Relaxed crystal structures

Ba8ZrTi7O24 (I4mm), relaxed in r2SCAN:
{"group": "I4mm", "cell": {"a": 8.01, "c": 16.438}, "sites": [["Ba", "8c", 0.2455, 0.2455, 0], ["Ba", "8c", 0.2481, 0.2481, 0.2528], ["Zr", "2a", 0, 0, 0.6266], ["Ti", "2a", 0, 0, 0.1312], ["Ti", "2a", 0, 0, 0.3795], ["Ti", "2a", 0, 0, 0.8773], ["Ti", "4b", 0, 0.5, 0.1321], ["Ti", "4b", 0, 0.5, 0.381], ["O", "2a", 0, 0, 0.2433], ["O", "2a", 0, 0, 0.4918], ["O", "2a", 0, 0, 0.7503], ["O", "2a", 0, 0, 0.9914], ["O", "4b", 0, 0.5, 0.2431], ["O", "4b", 0, 0.5, 0.4911], ["O", "8d", 0.2487, 0, 0.1222], ["O", "8d", 0.2489, 0, 0.3712], ["O", "8d", 0.2512, 0, 0.8719], ["O", "8d", 0.2592, 0, 0.6199]]}

K2ZrGe2O7 (C2/c), relaxed in HSE06:
{"group": "C2/c", "cell": {"a": 10.002, "b": 5.576, "c": 13.039, "beta": 104.64}, "sites": [["K", "8f", 0.1466, 0.2114, 0.6775], ["Zr", "4c", 0.25, 0.25, 0], ["Ge", "8f", 0.038, 0.2797, 0.3782], ["O", "4e", 0, 0.1443, 0.25], ["O", "8f", 0.1255, 0.4525, 0.8735], ["O", "8f", 0.1233, 0.3379, 0.0993], ["O", "8f", 0.1327, 0.0557, 0.4553]]}

Na2ZrSi2O7 (P-1), relaxed in r2SCAN:
{"group": "P-1", "cell": {"a": 5.436, "b": 6.579, "c": 8.836, "alpha": 71.28, "beta": 87.13, "gamma": 85.51}, "sites": [["Na", "2i", 0.2426, 0.382, 0.1009], ["Na", "2i", 0.2624, 0.153, 0.5052], ["Zr", "2i", 0.2824, 0.791, 0.2714], ["Si", "2i", 0.1806, 0.5618, 0.664], ["Si", "2i", 0.2737, 0.8509, 0.8542], ["O", "2i", 0.0327, 0.0083, 0.7943], ["O", "2i", 0.1036, 0.5042, 0.3235], ["O", "2i", 0.215, 0.6156, 0.8339], ["O", "2i", 0.2084, 0.7801, 0.5137], ["O", "2i", 0.3358, 0.7812, 0.0412], ["O", "2i", 0.3817, 0.3719, 0.6607], ["O", "2i", 0.4781, 0.0691, 0.2521]]}
